Relaxed crystal structures

CoPdPt (P3m1), relaxed in r2SCAN:
{"group": "P3m1", "cell": {"a": 2.709, "c": 6.597}, "sites": [["Co", "1a", 0, 0, 0], ["Pt", "1b", "1/3", "2/3", 0.3188], ["Pd", "1c", "2/3", "1/3", 0.6848]]}

CoRhPt (P3m1), relaxed in r2SCAN:
{"group": "P3m1", "cell": {"a": 2.685, "c": 6.518}, "sites": [["Co", "1a", 0, 0, 0], ["Pt", "1b", "1/3", "2/3", 0.3267], ["Rh", "1c", "2/3", "1/3", 0.6915]]}

CoPdPt (R3m), relaxed in r2SCAN:
{"group": "R3m", "cell": {"a": 2.713, "c": 19.82}, "sites": [["Co", "3a", 0, 0, 0], ["Pt", "3a", 0, 0, 0.7732], ["Pd", "3a", 0, 0, 0.5615]]}

Co4Pt4Cu (C2/m), relaxed in r2SCAN:
{"group": "C2/m", "cell": {"a": 4.608, "b": 8.072, "c": 6.397, "beta": 88.59}, "sites": [["Cu", "2a", 0, 0, 0], ["Co", "4g", 0, 0.3456, 0], ["Co", "4i", 0.3433, 0, 0.321], ["Pt", "8j", 0.3325, 0.3341, 0.3214]]}

FeCo4Pt4 (C2/m), relaxed in r2SCAN:
{"group": "C2/m", "cell": {"a": 4.63, "b": 8.037, "c": 6.422, "beta": 89.56}, "sites": [["Fe", "2a", 0, 0, 0], ["Co", "4g", 0, 0.3543, 0], ["Co", "4i", 0.3361, 0, 0.322], ["Pt", "8j", 0.3329, 0.3336, 0.3187]]}

Co3Ni2Pt4 (C2/m), relaxed in r2SCAN:
{"group": "C2/m", "cell": {"a": 4.571, "b": 7.934, "c": 6.483, "beta": 89.43}, "sites": [["Co", "2a", 0, 0, 0], ["Co", "4g", 0, 0.3443, 0], ["Ni", "4i", 0.3313, 0, 0.3228], ["Pt", "8j", 0.3298, 0.3341, 0.3193]]}

Co4NiPt4 (Cmcm), relaxed in r2SCAN:
{"group": "Cmcm", "cell": {"a": 8.02, "b": 4.626, "c": 12.737}, "sites": [["Ni", "4c", 0, 0.834, 0.25], ["Co", "8g", 0.3458, 0.8239, 0.25], ["Co", "8f", 0, 0.1625, 0.0893], ["Pt", "16h", 0.3339, 0.1666, 0.0906]]}

CoPd2 (P63/mmc), relaxed in r2SCAN:
{"group": "P6_3/mmc", "cell": {"a": 2.709, "c": 13.105}, "sites": [["Co", "2c", "1/3", "2/3", 0.25], ["Pd", "4f", "1/3", "2/3", 0.5905]]}

Co3Rh2Pd4 (C2/m), relaxed in r2SCAN:
{"group": "C2/m", "cell": {"a": 4.651, "b": 8.165, "c": 6.691, "beta": 104.17}, "sites": [["Co", "2a", 0, 0, 0], ["Co", "4g", 0, 0.3321, 0], ["Rh", "4i", 0.7609, 0, 0.3066], ["Pd", "8j", 0.7673, 0.3343, 0.3229]]}

Co3Ni2Pt4 (C2/m), relaxed in r2SCAN:
{"group": "C2/m", "cell": {"a": 4.566, "b": 7.926, "c": 6.673, "beta": 102.8}, "sites": [["Co", "2a", 0, 0, 0], ["Co", "4g", 0, 0.344, 0], ["Ni", "4i", 0.7706, 0, 0.3214], ["Pt", "8j", 0.7681, 0.334, 0.3187]]}

Co3Rh2Pd4 (Cmcm), relaxed in r2SCAN:
{"group": "Cmcm", "cell": {"a": 8.074, "b": 4.69, "c": 12.942}, "sites": [["Co", "4c", 0, 0.8443, 0.25], ["Co", "8g", 0.3378, 0.8319, 0.25], ["Rh", "8f", 0, 0.1658, 0.0938], ["Pd", "16h", 0.3337, 0.167, 0.0897]]}

Co3Rh2Pd4 (Cm), relaxed in r2SCAN:
{"group": "Cm", "cell": {"a": 4.686, "b": 8.091, "c": 6.659, "beta": 103.53}, "sites": [["Co", "2a", 0, 0, 0], ["Co", "4b", 0.0195, 0.3373, 0.0005], ["Rh", "2a", 0.7823, 0, 0.3142], ["Pd", "4b", 0.7871, 0.3342, 0.3211], ["Rh", "2a", 0.576, 0, 0.6881], ["Pd", "4b", 0.5729, 0.334, 0.6806]]}

Co3Rh2Pd4 (R-3m), relaxed in r2SCAN:
{"group": "R-3m", "cell": {"a": 2.695, "c": 58.07}, "sites": [["Co", "3a", 0, 0, 0], ["Rh", "6c", 0, 0, 0.369], ["Co", "6c", 0, 0, 0.0706], ["Pd", "6c", 0, 0, 0.4396], ["Pd", "6c", 0, 0, 0.8133]]}

Co3Rh2Pd4 (I4/mmm), relaxed in r2SCAN:
{"group": "I4/mmm", "cell": {"a": 2.698, "c": 33.558}, "sites": [["Co", "2a", 0, 0, 0], ["Pd", "4e", 0, 0, 0.4466], ["Pd", "4e", 0, 0, 0.1156], ["Co", "4e", 0, 0, 0.3309], ["Rh", "4e", 0, 0, 0.2202]]}
